Relaxed surfaces of CsO8Ti28B32N8 (P3m1)

Miller indices refer to the conventional cell with roughly a = 6.0 Å, c = 24.9 Å. A slab's termination, or an adsorbate's site, needn't be the most stable one. Unless it was free, the lattice is the bulk crystal's, which may come from another functional.

A (11-20) slab (128 B, 4 Cs, 32 N, 32 O and 112 Ti atoms), relaxed in r2SCAN+rVV10 with the first 154 atoms held:
308
Lattice="10.379 0 0 0 25.0881 0 0 0 26.8755" pbc="T T F"
Cs 5.19 0.029 11.186
O 1.73 2.556 11.186
O 6.92 2.55 11.186
Ti 0.002 3.544 11.186
Ti 5.19 3.632 11.186
B 3.456 5.211 11.186
B 8.649 5.21 11.186
B 1.73 5.298 11.186
B 6.919 5.294 11.186
Ti 0 6.89 11.186
Ti 5.19 6.883 11.186
B 1.73 8.506 11.186
B 3.46 8.491 11.186
B 6.92 8.506 11.186
B 8.649 8.491 11.186
Ti 0 10.107 11.186
Ti 5.19 10.107 11.186
B 1.73 11.731 11.186
B 3.46 11.721 11.186
B 6.919 11.73 11.186
B 8.649 11.721 11.186
Ti 0 13.346 11.186
Ti 5.19 13.346 11.186
B 3.46 14.932 11.186
B 8.649 14.931 11.186
B 1.73 14.978 11.186
B 6.919 14.978 11.186
Ti -0.001 16.577 11.186
Ti 5.19 16.577 11.186
N 3.46 17.853 11.186
N 8.649 17.853 11.186
Ti 1.73 19.06 11.186
Ti 6.921 19.063 11.186
N 5.19 20.275 11.186
N 10.374 20.28 11.186
Ti 3.451 21.507 11.186
Ti 8.649 21.536 11.186
O 1.73 22.483 11.186
O 6.909 22.492 11.186
O 4.324 2.55 12.685
O 9.514 2.55 12.683
Ti 2.594 3.544 12.683
Ti 7.783 3.544 12.686
B 0.867 5.211 12.681
B 6.056 5.211 12.687
B 4.325 5.294 12.684
B 9.514 5.294 12.684
Ti 2.595 6.89 12.684
Ti 7.784 6.89 12.684
B 0.865 8.491 12.684
B 4.324 8.506 12.684
B 6.054 8.491 12.684
B 9.514 8.506 12.684
Ti 2.595 10.107 12.684
Ti 7.784 10.107 12.684
B 0.865 11.721 12.684
B 4.325 11.73 12.684
B 6.054 11.721 12.684
B 9.514 11.73 12.684
Ti 2.595 13.346 12.684
Ti 7.784 13.346 12.684
B 0.865 14.932 12.684
B 6.054 14.932 12.684
B 4.325 14.978 12.684
B 9.514 14.978 12.684
Ti 2.595 16.577 12.685
Ti 7.785 16.577 12.684
N 0.865 17.853 12.684
N 6.054 17.853 12.684
Ti 4.324 19.063 12.686
Ti 9.513 19.063 12.683
N 2.597 20.28 12.688
N 7.787 20.28 12.68
Ti 0.869 21.507 12.677
Ti 6.059 21.507 12.692
O 4.33 22.492 12.675
O 9.519 22.492 12.693
Cs 0 0.029 14.182
O 1.731 2.55 14.182
O 6.919 2.556 14.182
Ti 5.191 3.544 14.182
Ti 0 3.632 14.182
B 3.46 5.21 14.182
B 8.645 5.211 14.182
B 1.73 5.294 14.182
B 6.919 5.298 14.182
Ti 0 6.883 14.182
Ti 5.189 6.89 14.182
B 1.73 8.506 14.182
B 3.46 8.491 14.182
B 6.919 8.506 14.182
B 8.649 8.491 14.182
Ti 0 10.107 14.182
Ti 5.19 10.107 14.182
B 1.73 11.73 14.182
B 3.46 11.721 14.182
B 6.919 11.731 14.182
B 8.649 11.721 14.182
Ti 0 13.346 14.182
Ti 5.189 13.346 14.182
B 3.46 14.931 14.182
B 8.649 14.932 14.182
B 1.73 14.978 14.182
B 6.919 14.978 14.182
Ti 0 16.577 14.182
Ti 5.189 16.577 14.182
N 3.46 17.853 14.182
N 8.649 17.853 14.182
Ti 1.732 19.063 14.182
Ti 6.919 19.06 14.182
N 0 20.275 14.182
N 5.185 20.28 14.182
Ti 3.46 21.536 14.182
Ti 8.641 21.507 14.182
O 1.72 22.492 14.182
O 6.919 22.483 14.182
O 4.324 2.55 15.68
O 9.514 2.55 15.681
Ti 2.594 3.544 15.682
Ti 7.783 3.544 15.679
B 0.867 5.211 15.684
B 6.056 5.211 15.677
B 4.325 5.294 15.68
B 9.514 5.294 15.68
Ti 2.595 6.89 15.68
Ti 7.784 6.89 15.681
B 0.865 8.491 15.68
B 4.324 8.506 15.68
B 6.054 8.491 15.681
B 9.514 8.506 15.681
Ti 2.595 10.107 15.68
Ti 7.784 10.107 15.68
B 0.865 11.721 15.68
B 4.325 11.73 15.68
B 6.054 11.721 15.68
B 9.514 11.73 15.68
Ti 2.595 13.346 15.68
Ti 7.784 13.346 15.68
B 0.865 14.932 15.68
B 6.054 14.932 15.681
B 4.325 14.978 15.68
B 9.514 14.978 15.68
Ti 2.595 16.577 15.68
Ti 7.785 16.577 15.681
N 0.865 17.853 15.68
N 6.054 17.853 15.68
Ti 4.324 19.063 15.679
Ti 9.513 19.063 15.682
N 2.597 20.28 15.676
N 7.787 20.28 15.684
Ti 0.869 21.507 15.688
Ti 6.059 21.507 15.673
O 4.33 22.492 15.689
O 9.519 22.492 15.672
Ti 5.184 10.118 8.146
Ti 10.372 10.118 8.146
O 7.245 22.43 8.144
B 8.601 5.25 8.232
B 1.767 5.34 8.213
B 3.415 5.258 8.226
B 6.964 5.333 8.213
Ti 0.032 6.894 8.165
Ti 5.219 6.889 8.164
B 1.756 8.518 8.176
B 3.435 8.503 8.183
B 6.947 8.517 8.177
B 8.625 8.502 8.183
B 1.743 11.726 8.175
B 3.423 11.729 8.175
B 6.933 11.725 8.176
B 8.613 11.73 8.174
Ti 5.16 13.331 8.156
Ti 10.35 13.329 8.156
B 3.39 14.904 8.179
B 8.579 14.906 8.179
B 1.703 14.987 8.174
B 6.893 14.986 8.175
Ti 4.995 16.493 8.24
Ti 10.185 16.489 8.238
N 3.429 17.856 8.25
O 2.035 22.472 8.202
O 1.564 2.57 8.33
O 6.756 2.579 8.332
Ti 5.271 3.618 8.318
Ti 0.107 3.652 8.299
N 8.611 17.861 8.252
N 0.081 20.287 8.272
N 5.272 20.308 8.288
Ti 1.788 19.007 8.406
Ti 6.97 19.022 8.412
Ti 3.646 21.488 8.442
Ti 8.848 21.474 8.431
Ti 1.054 21.584 9.481
Ti 6.252 21.647 9.459
O 4.291 2.609 9.607
O 9.5 2.607 9.594
Ti 7.744 3.501 9.646
Ti 2.573 3.577 9.644
B 4.328 8.505 9.647
B 9.517 8.505 9.648
Ti 2.59 10.115 9.65
B 0.857 11.721 9.647
B 4.317 11.724 9.649
B 6.046 11.721 9.647
B 9.506 11.724 9.65
Ti 2.574 13.336 9.649
Ti 7.764 13.336 9.649
Ti 2.556 16.553 9.644
Ti 7.743 16.556 9.641
N 0.855 17.794 9.612
N 6.045 17.799 9.611
Ti 4.358 18.993 9.601
Ti 9.549 18.981 9.597
Cs 0.83 0.081 9.722
B 6.048 5.246 9.674
B 0.855 5.25 9.683
B 4.319 5.349 9.666
B 9.509 5.348 9.666
Ti 2.597 6.906 9.652
Ti 7.788 6.904 9.656
B 0.865 8.506 9.653
B 6.054 8.504 9.652
Ti 7.779 10.114 9.65
B 0.838 14.9 9.658
B 4.296 14.937 9.67
B 6.028 14.9 9.658
B 9.486 14.936 9.67
N 2.645 20.259 9.679
N 7.832 20.275 9.681
O 4.485 22.549 9.716
O 9.685 22.537 9.704
Cs 5.259 0.031 16.942
Ti 10.338 3.486 17.226
Ti 5.157 3.605 17.216
B 3.449 5.249 17.187
B 8.638 5.243 17.187
B 1.726 5.353 17.203
B 6.912 5.351 17.198
Ti 0.002 6.907 17.207
Ti 5.19 6.903 17.214
B 1.732 8.504 17.219
B 3.459 8.506 17.214
B 6.923 8.505 17.22
B 8.649 8.505 17.215
Ti 5.184 10.114 17.217
Ti 10.374 10.115 17.216
B 1.722 11.724 17.217
B 3.451 11.721 17.219
B 6.912 11.724 17.217
B 8.641 11.721 17.219
Ti 5.169 13.336 17.218
Ti 10.358 13.337 17.218
B 1.701 14.938 17.197
B 3.433 14.901 17.208
B 6.891 14.938 17.197
B 8.622 14.901 17.208
Ti 5.15 16.557 17.223
Ti 10.339 16.561 17.225
N 0.047 20.279 17.189
N 5.238 20.269 17.184
O 1.898 22.528 17.153
O 7.075 22.544 17.154
O 1.705 2.628 17.256
O 6.881 2.622 17.283
N 3.451 17.799 17.257
N 8.641 17.799 17.258
Ti 1.769 18.989 17.271
Ti 6.959 18.989 17.261
Ti 3.649 21.634 17.393
Ti 8.849 21.674 17.398
Ti 1.066 21.488 18.437
Ti 6.255 21.47 18.431
O 4.173 2.562 18.506
Ti 4.385 19.018 18.458
Ti 9.568 19.029 18.455
O 9.351 2.619 18.562
Ti 2.713 3.619 18.564
Ti 7.853 3.641 18.566
B 0.813 5.249 18.626
B 6.014 5.27 18.645
Ti 2.403 16.493 18.626
Ti 7.592 16.494 18.626
N 0.831 17.865 18.614
N 6.023 17.863 18.615
N 2.687 20.307 18.584
N 7.877 20.31 18.575
B 4.36 5.338 18.658
B 9.557 5.34 18.653
Ti 2.626 6.89 18.702
Ti 7.814 6.891 18.701
B 0.84 8.504 18.683
B 4.351 8.521 18.69
B 6.029 8.504 18.684
B 9.542 8.516 18.69
Ti 2.588 10.118 18.721
Ti 7.777 10.12 18.721
B 0.829 11.731 18.692
B 4.338 11.726 18.691
B 6.019 11.729 18.693
B 9.527 11.726 18.69
Ti 2.565 13.33 18.711
Ti 7.755 13.331 18.71
B 0.795 14.908 18.688
B 5.984 14.908 18.687
B 4.298 14.988 18.692
B 9.488 14.988 18.692
O 9.835 22.429 18.725
O 4.66 22.481 18.669

A (11-21) slab (128 B, 4 Cs, 32 N, 32 O and 112 Ti atoms), relaxed in r2SCAN+rVV10 with the first 110 atoms held:
308
Lattice="10.379 0 0 5.1895 25.2664 0 0 0 28.2812" pbc="T T F"
Ti 6.919 18.215 12.035
Ti 12.111 18.218 12.036
Ti 2.595 5.953 12.08
Ti 7.784 5.953 12.08
N 5.185 19.427 12.18
N 10.379 19.422 12.179
B 6.054 7.543 12.27
B 11.244 7.543 12.269
B 4.324 7.558 12.271
B 9.514 7.558 12.271
Ti 8.641 20.645 12.326
Ti 13.839 20.673 12.329
O 6.919 21.614 12.441
O 12.099 21.623 12.442
Ti 2.595 9.147 12.461
Ti 7.784 9.147 12.461
B 4.325 10.759 12.654
B 6.054 10.75 12.653
B 9.514 10.759 12.654
B 11.244 10.75 12.652
Ti 2.595 12.364 12.845
Ti 7.784 12.364 12.845
Cs 10.379 24.229 12.754
B 6.054 13.938 13.033
B 11.244 13.938 13.033
B 4.325 13.984 13.039
B 9.514 13.984 13.039
O 1.73 1.472 13.053
O 6.92 1.466 13.053
Ti 5.19 2.541 13.181
Ti 10.381 2.454 13.17
Ti 7.785 15.572 13.229
Ti 12.974 15.572 13.228
B 3.456 4.109 13.368
B 8.649 4.107 13.368
B 1.73 4.194 13.378
B 6.919 4.19 13.378
N 6.054 16.839 13.38
N 11.244 16.839 13.38
Ti 4.324 18.04 13.521
Ti 9.513 18.04 13.525
Ti 5.19 5.768 13.566
Ti 10.379 5.775 13.567
N 7.787 19.248 13.672
N 12.976 19.249 13.663
B 1.73 7.38 13.759
B 3.46 7.366 13.757
B 6.92 7.38 13.759
B 8.649 7.365 13.757
Ti 6.059 20.468 13.806
Ti 11.248 20.467 13.82
Ti 5.19 8.969 13.949
Ti 10.379 8.969 13.949
O 9.519 21.446 13.921
O 14.709 21.444 13.939
B 3.46 10.572 14.14
B 6.919 10.582 14.141
B 8.649 10.572 14.14
B 12.109 10.582 14.141
Ti 5.19 12.186 14.333
Ti 10.379 12.186 14.333
O 4.324 1.289 14.541
O 9.514 1.289 14.539
B 3.46 13.76 14.521
B 6.919 13.806 14.526
B 8.649 13.76 14.521
B 12.109 13.807 14.526
Ti 2.594 2.276 14.656
Ti 7.783 2.276 14.66
Ti 5.19 15.394 14.716
Ti 10.378 15.394 14.716
B 0.867 3.931 14.852
B 6.056 3.931 14.859
B 4.325 4.013 14.865
B 9.514 4.013 14.865
N 3.46 16.661 14.867
N 8.649 16.661 14.867
Ti 6.921 17.863 15.011
Ti 12.109 17.86 15.01
Ti 2.595 5.598 15.055
Ti 7.784 5.598 15.055
B 4.324 7.202 15.246
B 6.054 7.188 15.244
B 9.514 7.202 15.246
B 11.244 7.188 15.245
N 5.19 19.067 15.154
N 10.374 19.071 15.155
Ti 8.649 20.318 15.304
Ti 13.83 20.29 15.301
Ti 2.595 8.792 15.436
Ti 7.784 8.792 15.436
O 6.909 21.268 15.417
O 12.109 21.259 15.416
B 4.325 10.404 15.629
B 6.054 10.395 15.628
B 9.514 10.404 15.629
B 11.244 10.395 15.628
Cs 5.19 23.874 15.729
Ti 2.595 12.009 15.82
Ti 7.784 12.009 15.82
O 1.731 1.111 16.028
O 6.919 1.116 16.028
B 4.325 13.629 16.014
B 6.054 13.583 16.008
B 9.514 13.629 16.014
B 11.244 13.583 16.008
Ti 5.191 2.098 16.145
Ti 10.379 2.185 16.156
Ti 7.785 15.217 16.203
Ti 12.974 15.217 16.204
B 3.342 11.307 8.274
B 12.18 11.302 8.267
Ti 5.119 12.975 8.414
Ti 10.344 12.968 8.419
B 8.565 14.406 8.547
B 3.378 14.463 8.574
B 6.874 14.486 8.551
B 12.057 14.54 8.578
O 4.165 2.064 8.734
O 9.365 2.051 8.752
Ti 7.874 3.062 8.842
Ti 4.975 16.043 8.824
Ti 10.168 16.039 8.829
Ti 2.669 3.069 8.851
B 11.205 4.71 8.942
B 4.367 4.786 8.94
B 9.553 4.792 8.938
B 6.007 4.696 8.957
N 8.61 17.359 8.985
N 13.797 17.374 8.988
Ti 2.618 6.313 9.077
Ti 7.808 6.319 9.077
B 4.351 7.93 9.283
B 6.033 7.935 9.286
B 11.216 7.922 9.286
B 9.533 7.953 9.286
Ti 6.973 18.499 9.275
Ti 12.154 18.517 9.28
N 5.27 19.785 9.291
N 10.461 19.803 9.306
Ti 2.584 9.452 9.42
O 12.433 21.932 9.418
Ti 7.773 9.494 9.457
O 7.223 21.962 9.474
B 4.373 11.099 9.557
B 11.158 11.101 9.553
Ti 14.038 20.95 9.591
Ti 8.834 20.957 9.601
B 6.069 11.187 9.652
B 9.459 11.197 9.653
Ti 12.938 12.758 9.848
Ti 7.752 12.702 9.863
O 1.692 1.919 10.016
O 6.894 1.932 10.019
B 6.014 14.276 10.036
B 11.196 14.288 10.047
B 4.28 14.325 10.066
B 9.464 14.315 10.056
Ti 5.156 2.795 10.161
Ti 10.348 2.86 10.157
Ti 7.729 15.893 10.194
Ti 12.919 15.926 10.208
N 6.04 17.154 10.326
N 11.224 17.163 10.332
B 3.451 4.52 10.387
B 8.64 4.518 10.386
B 1.721 4.618 10.391
B 6.916 4.621 10.388
Ti 4.357 18.348 10.46
Ti 9.541 18.354 10.461
Ti 5.194 6.169 10.561
Ti 10.374 6.165 10.556
Ti 6.246 20.932 10.646
Ti 11.443 20.996 10.627
B 1.728 7.731 10.749
B 6.92 7.745 10.747
N 7.83 19.59 10.685
N 13.017 19.607 10.688
B 3.463 7.731 10.754
B 8.647 7.742 10.752
Ti 5.195 9.337 10.938
Ti 10.36 9.335 10.936
O 4.497 21.851 10.981
O 9.672 21.856 10.993
B 3.453 10.913 11.118
B 6.907 10.937 11.136
B 8.639 10.928 11.134
B 12.096 10.922 11.12
Cs 6.044 24.519 11.071
Ti 10.37 12.526 11.35
Ti 5.169 12.528 11.351
B 6.892 14.142 11.542
B 8.625 14.098 11.544
O 4.337 1.695 11.581
O 9.547 1.695 11.572
B 3.435 14.114 11.551
B 12.082 14.162 11.55
Ti 2.604 2.729 11.726
Ti 7.769 2.687 11.728
Ti 5.168 15.773 11.751
Ti 10.351 15.773 11.753
B 6.058 4.322 11.876
B 11.242 4.326 11.883
B 4.323 4.401 11.895
B 9.51 4.399 11.893
N 8.641 17.016 11.916
N 13.831 17.019 11.913
B 8.649 3.769 16.348
N 6.065 16.479 16.332
N 11.254 16.476 16.33
B 1.729 3.848 16.353
B 3.462 3.771 16.351
B 6.915 3.849 16.354
Ti 5.183 5.418 16.541
Ti 10.379 5.414 16.539
Ti 4.346 17.669 16.464
Ti 9.538 17.67 16.46
N 7.811 18.869 16.582
N 13.004 18.86 16.588
B 1.726 7.035 16.747
B 3.465 7.02 16.746
B 6.916 7.015 16.739
B 8.654 7.001 16.737
Ti 11.287 20.017 16.766
Ti 6.091 20.053 16.772
Ti 5.192 8.618 16.939
Ti 10.37 8.617 16.937
O 9.545 21.049 16.897
O 4.35 21.056 16.891
B 3.454 10.213 17.148
B 12.101 10.219 17.145
B 6.909 10.231 17.162
B 8.645 10.226 17.164
Cs 11.108 23.669 17.298
Ti 5.161 11.814 17.351
Ti 10.372 11.815 17.35
B 3.436 13.371 17.518
B 6.89 13.419 17.507
B 8.63 13.381 17.514
B 12.082 13.409 17.511
O 4.304 0.977 17.613
O 9.481 0.975 17.601
Ti 2.556 1.884 17.669
Ti 7.762 1.943 17.677
Ti 5.155 15.006 17.73
Ti 10.346 15.003 17.732
B 0.861 3.606 17.847
B 6.043 3.608 17.841
B 4.314 3.705 17.869
B 9.508 3.703 17.866
N 3.465 16.237 17.908
N 8.656 16.241 17.905
Ti 12.165 17.414 18.049
Ti 7.783 5.245 18.074
Ti 2.597 5.266 18.081
Ti 6.975 17.419 18.05
N 5.257 18.694 18.131
N 10.443 18.686 18.132
B 6.051 6.821 18.244
B 4.323 6.83 18.26
B 9.52 6.82 18.25
B 11.248 6.827 18.253
O 7.118 20.929 18.346
O 12.304 20.946 18.341
Ti 7.777 8.398 18.438
Ti 2.588 8.451 18.421
Ti 8.889 20.063 18.504
Ti 14.084 20.067 18.509
B 4.277 9.964 18.636
B 11.271 9.961 18.63
B 5.974 10.048 18.73
B 9.573 10.05 18.729
Ti 2.567 11.659 18.816
O 1.575 0.82 18.875
O 6.751 0.795 18.868
Ti 7.754 11.703 18.854
Ti 10.456 1.831 19
Ti 5.291 1.86 19.021
B 5.984 13.204 18.989
B 11.181 13.185 18.991
B 4.298 13.262 19.004
B 9.493 13.278 19.001
Ti 7.596 14.795 19.112
Ti 12.784 14.789 19.114
Ti 4.395 17.314 19.235
Ti 9.585 17.311 19.236
B 8.61 3.447 19.294
B 1.77 3.53 19.32
B 3.413 3.451 19.293
B 6.954 3.526 19.317
N 6.039 16.14 19.256
N 11.23 16.135 19.26
Ti 5.217 5.04 19.538
Ti 10.406 5.035 19.536
N 7.908 18.569 19.506
N 13.095 18.57 19.501
Ti 6.296 19.755 19.502
Ti 11.488 19.752 19.496
B 1.753 6.727 19.743
B 3.438 6.704 19.739
B 6.937 6.67 19.718
B 8.631 6.652 19.71
Ti 5.203 8.174 19.884
Ti 10.36 8.175 19.878
O 4.683 20.664 19.909
O 9.886 20.699 19.88
B 7.006 9.855 20.011
B 8.543 9.868 20.005

A (11-22) slab (128 B, 4 Cs, 32 N, 32 O and 112 Ti atoms), relaxed in r2SCAN+rVV10 with the first 116 atoms held:
308
Lattice="10.379 0 0 0 25.7938 0 0 0 27.7635" pbc="T T F"
O 4.324 0.044 11.944
O 9.514 0.045 11.943
B 1.73 6.185 11.87
B 3.46 6.171 11.867
B 6.92 6.185 11.87
B 8.649 6.17 11.866
B 0.865 12.783 11.906
B 4.325 12.828 11.916
B 6.054 12.783 11.906
B 9.514 12.828 11.916
Ti 8.641 19.527 11.976
Ti 3.46 19.554 11.983
Ti 2.594 1.012 12.173
Ti 7.783 1.011 12.176
Ti 0 7.742 12.242
Ti 5.19 7.742 12.242
O 1.72 20.485 12.205
O 6.919 20.476 12.203
Ti 2.595 14.384 12.288
Ti 7.785 14.383 12.288
B 0.867 2.633 12.559
B 6.056 2.632 12.565
B 4.325 2.713 12.581
B 9.514 2.713 12.581
B 1.73 9.321 12.619
B 3.46 9.312 12.617
B 6.919 9.321 12.619
B 8.649 9.312 12.617
N 0.865 15.625 12.584
N 6.054 15.625 12.584
Cs 0 23.037 12.815
Ti 4.324 16.802 12.864
Ti 9.513 16.801 12.867
Ti 2.595 4.265 12.952
Ti 7.784 4.265 12.952
Ti 0 10.893 12.994
Ti 5.19 10.893 12.994
N 2.597 17.986 13.144
N 7.787 17.984 13.152
B 0.865 5.823 13.324
B 4.324 5.837 13.327
B 6.054 5.823 13.324
B 9.514 5.837 13.327
B 3.46 12.435 13.363
B 8.649 12.435 13.363
B 1.73 12.48 13.374
B 6.919 12.48 13.373
Ti 0.869 19.177 13.441
Ti 6.059 19.181 13.426
O 1.731 25.49 13.401
O 6.919 25.495 13.402
Ti 5.191 0.663 13.632
Ti 0 0.749 13.652
Ti 2.595 7.394 13.699
Ti 7.784 7.394 13.699
Ti -0.001 14.036 13.745
Ti 5.19 14.035 13.745
O 4.33 20.135 13.671
O 9.519 20.139 13.653
B 3.46 2.283 14.018
B 8.645 2.284 14.019
B 1.73 2.364 14.038
B 6.919 2.369 14.039
N 3.46 15.277 14.042
N 8.649 15.276 14.041
B 0.865 8.964 14.074
B 4.325 8.973 14.076
B 6.054 8.964 14.074
B 9.514 8.973 14.076
Ti 1.73 16.45 14.322
Ti 6.921 16.453 14.323
Ti 0 3.91 14.407
Ti 5.189 3.917 14.409
Ti 2.595 10.545 14.452
Ti 7.784 10.545 14.452
N 5.19 17.633 14.604
N 10.374 17.637 14.605
B 1.73 5.489 14.784
B 3.46 5.474 14.781
B 6.919 5.489 14.784
B 8.649 5.475 14.781
B 0.865 12.087 14.82
B 4.325 12.132 14.831
B 6.054 12.087 14.82
B 9.514 12.132 14.831
Ti 3.451 18.831 14.89
Ti 8.649 18.858 14.897
O 4.324 25.142 14.857
O 9.514 25.142 14.859
Ti 2.594 0.315 15.09
Ti 7.783 0.316 15.087
O 1.73 19.78 15.117
O 6.909 19.789 15.119
Ti 0 7.046 15.156
Ti 5.19 7.046 15.156
Ti 2.595 13.687 15.203
Ti 7.785 13.688 15.202
B 0.867 1.936 15.479
B 6.056 1.937 15.473
B 4.325 2.016 15.495
B 9.514 2.016 15.495
B 1.73 8.625 15.533
B 3.46 8.616 15.531
B 6.919 8.625 15.533
B 8.649 8.616 15.531
N 0.865 14.929 15.499
N 6.054 14.929 15.499
Cs 5.19 22.341 15.729
Ti 4.324 16.105 15.781
Ti 9.513 16.106 15.778
Ti 2.595 3.569 15.866
Ti 7.784 3.569 15.866
Ti 0 10.197 15.909
Ti 5.189 10.197 15.909
N 2.597 17.288 16.066
N 7.787 17.29 16.058
B 1.876 3.551 8.348
B 7.056 3.56 8.339
B 3.403 3.736 8.3
B 8.584 3.729 8.305
B 0.762 10.369 8.321
B 4.41 10.37 8.323
B 5.951 10.37 8.321
B 9.6 10.371 8.323
N 3.183 16.677 8.346
N 8.384 16.667 8.347
Ti 5.165 5.361 8.597
Ti 10.356 5.364 8.601
Ti 2.56 12.018 8.636
Ti 7.749 12.018 8.636
Ti 1.616 17.732 8.739
Ti 6.813 17.718 8.729
N 0.006 19.023 8.905
N 5.195 19.002 8.884
B 1.746 6.891 8.953
B 3.426 6.869 8.951
B 6.936 6.891 8.953
B 8.617 6.869 8.95
B 0.825 13.521 8.999
B 6.014 13.52 8.999
B 9.534 13.548 9.017
B 4.344 13.55 9.018
O 4.268 0.729 9.174
O 9.435 0.732 9.167
O 2 21.118 9.245
Ti 5.188 8.422 9.272
Ti 10.378 8.422 9.272
Ti 2.567 15.11 9.347
Ti 7.761 15.105 9.347
Ti 3.607 20.128 9.307
Ti 8.785 20.14 9.322
O 7.166 21.138 9.303
Ti 2.739 1.696 9.359
Ti 7.909 1.707 9.365
B 0.857 3.381 9.615
B 6.046 3.389 9.616
B 4.348 3.464 9.635
B 9.539 3.459 9.63
B 1.735 10.032 9.613
B 3.44 10.027 9.612
B 6.924 10.032 9.613
B 8.63 10.028 9.612
N 0.84 16.331 9.714
N 6.031 16.325 9.71
Ti 4.25 17.377 9.775
Ti 9.438 17.385 9.784
Ti 2.58 4.996 10.032
Ti 7.771 4.993 10.031
Ti 5.184 11.635 10.063
Ti 10.374 11.635 10.063
N 2.602 18.673 10.231
N 7.794 18.657 10.224
Ti 1.013 20.058 10.346
O 6.89 0.44 10.442
O 1.71 0.461 10.443
B 0.86 6.535 10.387
B 4.316 6.549 10.389
B 6.05 6.535 10.386
B 9.505 6.55 10.39
B 3.452 13.136 10.424
B 8.642 13.136 10.425
B 1.719 13.181 10.441
B 6.909 13.18 10.441
Ti 6.192 19.987 10.359
Ti 10.34 1.298 10.683
Ti 5.149 1.373 10.692
Ti 2.591 8.096 10.753
Ti 7.78 8.096 10.753
Ti 5.18 14.777 10.831
Ti 10.371 14.779 10.831
O 4.46 20.88 10.78
O 9.639 20.889 10.797
B 3.456 2.999 11.103
B 8.649 2.993 11.101
B 1.727 3.097 11.121
B 6.917 3.093 11.122
B 0.86 9.663 11.124
B 4.321 9.672 11.126
B 6.05 9.662 11.124
B 9.51 9.672 11.126
N 3.447 15.949 11.104
N 8.638 15.945 11.106
Cs 6.003 23.493 11.157
Ti 6.949 17.137 11.45
Ti 5.184 4.617 11.477
Ti 10.376 4.618 11.476
Ti 2.59 11.236 11.504
Ti 7.78 11.236 11.504
Ti 1.755 17.144 11.455
N 5.184 18.318 11.737
N 10.372 18.31 11.746
B 0.864 5.133 16.247
B 4.321 5.143 16.25
B 6.054 5.133 16.247
B 9.51 5.143 16.25
B 3.451 11.715 16.273
B 8.641 11.716 16.273
B 1.72 11.761 16.29
B 6.91 11.761 16.29
Ti 0.887 18.39 16.335
Ti 6.073 18.424 16.343
O 1.804 24.809 16.372
O 6.981 24.824 16.366
Ti 0.011 0.066 16.498
Ti 5.2 0.092 16.517
Ti 2.591 6.699 16.601
Ti 7.78 6.698 16.601
Ti 5.161 13.31 16.635
Ti 10.35 13.309 16.635
O 4.335 19.406 16.566
O 9.537 19.401 16.573
B 3.454 1.637 16.955
B 8.643 1.634 16.952
B 1.729 1.71 16.977
B 6.917 1.711 16.976
B 0.865 8.266 17.036
B 4.314 8.272 17.036
B 6.054 8.266 17.036
B 9.504 8.272 17.036
N 3.446 14.543 16.96
N 8.635 14.545 16.96
Ti 1.684 15.608 17.329
Ti 6.872 15.61 17.331
Cs 0.798 21.969 17.302
Ti 5.179 3.235 17.383
Ti 10.367 3.237 17.381
Ti 2.591 9.815 17.446
Ti 7.78 9.815 17.446
N 0.019 16.882 17.554
N 5.214 16.89 17.552
B 1.726 4.791 17.72
B 3.458 4.779 17.717
B 6.916 4.791 17.72
B 8.648 4.778 17.717
B 0.846 11.341 17.738
B 6.036 11.341 17.738
B 4.307 11.399 17.751
B 9.497 11.399 17.751
O 4.344 24.465 17.896
O 9.54 24.469 17.931
Ti 3.647 18.207 18.037
Ti 8.832 18.206 18.033
O 1.875 19.128 18.018
O 7.068 19.109 18.019
Ti 2.557 25.532 18.004
Ti 7.745 25.519 18.001
Ti 5.186 6.362 18.086
Ti 10.375 6.361 18.086
Ti 2.535 12.945 18.078
Ti 7.725 12.945 18.077
B 0.823 1.252 18.353
B 4.315 1.348 18.431
B 6.014 1.255 18.356
B 9.503 1.351 18.425
B 1.735 7.843 18.478
B 3.438 7.836 18.475
B 6.925 7.843 18.478
B 8.627 7.836 18.475
N 0.81 14.141 18.483
N 6 14.142 18.482
Ti 4.244 15.38 18.509
Ti 9.432 15.377 18.511
Ti 2.593 2.915 18.791
Ti 7.784 2.911 18.79
Ti 5.158 9.517 18.846
Ti 10.348 9.517 18.846
N 2.653 16.609 18.873
N 7.845 16.61 18.877
Ti 1.044 17.8 19.008
Ti 6.233 17.802 19.014
B 0.846 4.489 19.181
B 4.339 4.492 19.181
B 6.035 4.49 19.181
B 9.529 4.491 19.181
B 1.719 11.116 19.218
B 3.422 11.114 19.205
B 6.908 11.116 19.219
B 8.611 11.114 19.205
O 1.728 24.446 19.343
Ti 5.307 25.234 19.26
Ti 0.112 25.262 19.278
Ti 0.025 12.572 19.437
Ti 5.215 12.572 19.437
O 6.949 24.503 19.389
Ti 2.589 5.941 19.466
Ti 7.777 5.941 19.466
O 4.62 18.65 19.515
O 9.822 18.686 19.493
